Relaxed structures: Pnma LaYO3(001) on F-43m TmNiSb(110)

1 cell of LaYO3(001) on 2 of TmNiSb(110), with [100] along [001]; the film is strained by +3.9% and +2.6% in the plane and −2.7% along its normal. The learned potential PET-MAD placed the film on the substrate, for up to three pairs of terminations. DFT then relaxed up to 6 Å on each side of the interface, with the rest of the substrate held and the rest of the film rigid, and the same atoms of each slab alone.

The interface (14 La, 20 Ni, 42 O, 20 Sb, 20 Tm and 14 Y atoms), relaxed in r2SCAN+rVV10:
130
Lattice="0 6.2332 0 -8.8151 0 0 0 0 56" pbc="T T F"
Sb -6.612 0.06 7.49
Sb -2.204 0.06 7.49
Tm -6.614 3.171 7.544
Tm -2.207 3.171 7.544
Ni -4.411 1.489 7.743
Ni -0.004 1.489 7.743
Tm -4.407 0.003 9.822
Tm 0 0.003 9.822
Sb -4.41 3.13 9.797
Sb -0.002 3.13 9.797
Ni -6.612 4.648 9.817
Ni -2.204 4.648 9.817
Sb -6.611 0 12.066
Sb -2.204 0 12.066
Ni -4.408 1.558 12.066
Ni 0 1.558 12.066
Tm -6.611 3.117 12.066
Tm -2.204 3.117 12.066
Tm -4.408 0 14.269
Tm 0 0 14.269
Sb -4.408 3.117 14.269
Sb 0 3.117 14.269
Ni -6.611 4.675 14.269
Ni -2.204 4.675 14.269
Sb -6.611 0 16.473
Sb -2.204 0 16.473
Ni -4.408 1.558 16.473
Ni 0 1.558 16.473
Tm -6.611 3.117 16.473
Tm -2.204 3.117 16.473
Tm -4.408 0 18.677
Tm 0 0 18.677
Sb -4.408 3.117 18.677
Sb 0 3.117 18.677
Ni -6.611 4.675 18.677
Ni -2.204 4.675 18.677
Sb -6.611 0 20.881
Sb -2.204 0 20.881
Ni -4.408 1.558 20.881
Ni 0 1.558 20.881
Tm -6.611 3.117 20.881
Tm -2.204 3.117 20.881
Sb -8.811 3.116 23.076
Sb -4.411 3.116 23.076
Ni -6.611 4.677 23.076
Ni -2.204 4.682 23.064
Tm -8.809 6.228 23.091
Tm -4.414 6.228 23.091
Ni -8.809 1.536 25.241
Ni -4.413 1.536 25.242
Sb -6.61 0.038 25.329
Sb -2.204 0.021 25.282
Tm -6.611 3.119 25.285
Tm -2.204 3.102 25.257
Ni -2.203 4.535 27.233
Ni -6.61 4.599 27.338
Sb -8.805 3.097 27.546
Sb -4.416 3.096 27.547
Tm -0.062 6.171 27.548
Tm -4.344 6.17 27.551
O -4.066 6.104 29.601
O -0.338 6.108 29.599
La -6.612 5.142 30.319
La -2.199 4.745 30.443
O -6.609 1.243 30.582
Y -8.798 1.833 30.643
Y -4.421 1.829 30.646
O -2.202 2.377 31.1
O -8.231 3.883 31.488
O -5.005 3.873 31.494
O -8.581 0.981 32.606
O -4.636 0.976 32.612
O -2.206 5.393 32.583
La -6.608 2.227 33.236
Y -8.809 5.078 33.379
Y -4.416 5.072 33.38
La -2.2 1.606 33.523
O -6.614 4.717 34.032
O -3.746 3.251 34.528
O -0.661 3.265 34.536
O -3.766 0.03 35.147
O -0.676 0.074 35.115
O -6.61 1.545 35.499
La -2.208 4.712 36.103
Y -4.406 1.921 36.242
Y 0 1.921 36.238
La -6.608 5.366 36.378
O -2.208 2.296 36.98
O -5.058 3.808 37.338
O -8.153 3.777 37.359
O -8.145 0.655 37.97
O -5.051 0.693 37.999
O -2.208 5.412 38.352
La -6.607 2.249 38.956
Y -4.409 5.039 39.093
Y -0.001 5.038 39.094
La -2.208 1.595 39.23
O -6.611 4.662 39.836
O -3.764 3.148 40.19
O -0.667 3.185 40.214
O -0.676 0.074 40.823
O -3.766 0.03 40.855
O -6.61 1.545 41.207
La -2.208 4.712 41.811
Y 0 1.921 41.946
Y -4.406 1.921 41.95
La -6.608 5.366 42.086
O -2.208 2.296 42.688
O -5.058 3.808 43.046
O -8.153 3.777 43.068
O -8.145 0.655 43.678
O -5.051 0.693 43.707
O -2.204 5.38 44.109
La -6.613 2.309 44.636
Y -4.394 5.066 44.821
Y -0.015 5.06 44.823
La -2.215 1.573 44.995
O -0.272 2.941 45.6
O -4.149 2.951 45.607
O -6.611 4.714 45.559
O -3.703 0.115 46.595
O -0.713 0.115 46.59
O -6.615 1.512 47.32
Y -4.412 2.184 47.545
Y -0.006 2.182 47.541
O -2.209 2.572 47.768
La -2.207 4.904 47.812
La -6.613 5.271 47.753
O -8.585 4.21 48.358
O -4.644 4.209 48.367

The strained slab of Pnma LaYO3(001) alone (14 La, 42 O and 14 Y atoms), relaxed in r2SCAN+rVV10:
70
Lattice="0 6.2332 0 -8.8151 0 0 0 0 32" pbc="T T F"
O -4.167 5.936 6.731
O -0.237 5.939 6.726
O -6.609 1.336 7.312
La -2.2 4.872 7.348
La -6.611 5.24 7.318
Y -8.81 1.727 7.564
Y -4.407 1.724 7.57
O -2.201 2.362 7.821
O -8.137 3.769 8.494
O -5.091 3.763 8.497
O -8.531 0.938 9.49
O -4.686 0.936 9.498
O -2.204 5.427 9.53
La -6.609 2.307 10.12
Y -8.809 5.058 10.275
Y -4.412 5.053 10.278
La -2.197 1.587 10.466
O -6.613 4.733 10.96
O -3.726 3.241 11.422
O -0.674 3.254 11.429
O -0.673 0.093 12.019
O -3.764 0.05 12.051
O -6.607 1.564 12.403
La -2.206 4.731 13.007
Y -8.813 1.94 13.142
Y -4.404 1.94 13.146
La -6.605 5.385 13.282
O -2.206 2.315 13.885
O -5.055 3.827 14.242
O -8.15 3.796 14.264
O -8.142 0.675 14.874
O -5.049 0.713 14.903
O -2.206 5.431 15.257
La -6.604 2.269 15.861
Y -8.814 5.057 15.998
Y -4.406 5.058 15.997
La -2.205 1.614 16.135
O -6.608 4.681 16.74
O -3.761 3.168 17.094
O -0.665 3.204 17.118
O -0.673 0.093 17.727
O -3.764 0.05 17.759
O -6.607 1.564 18.111
La -2.206 4.731 18.715
Y -8.813 1.94 18.85
Y -4.404 1.94 18.854
La -6.605 5.385 18.99
O -2.206 2.315 19.593
O -8.15 3.796 19.972
O -5.055 3.827 19.95
O -8.142 0.675 20.582
O -5.049 0.713 20.611
O -2.201 5.399 21.013
La -6.611 2.328 21.54
Y -4.392 5.085 21.726
Y -0.013 5.079 21.727
La -2.213 1.592 21.9
O -4.146 2.97 22.511
O -0.269 2.961 22.504
O -6.608 4.734 22.463
O -3.7 0.135 23.499
O -0.71 0.135 23.495
O -6.613 1.531 24.224
Y -4.409 2.204 24.449
Y -0.003 2.201 24.445
O -2.206 2.591 24.673
La -2.205 4.924 24.716
La -6.61 5.29 24.658
O -8.583 4.229 25.262
O -4.641 4.229 25.271
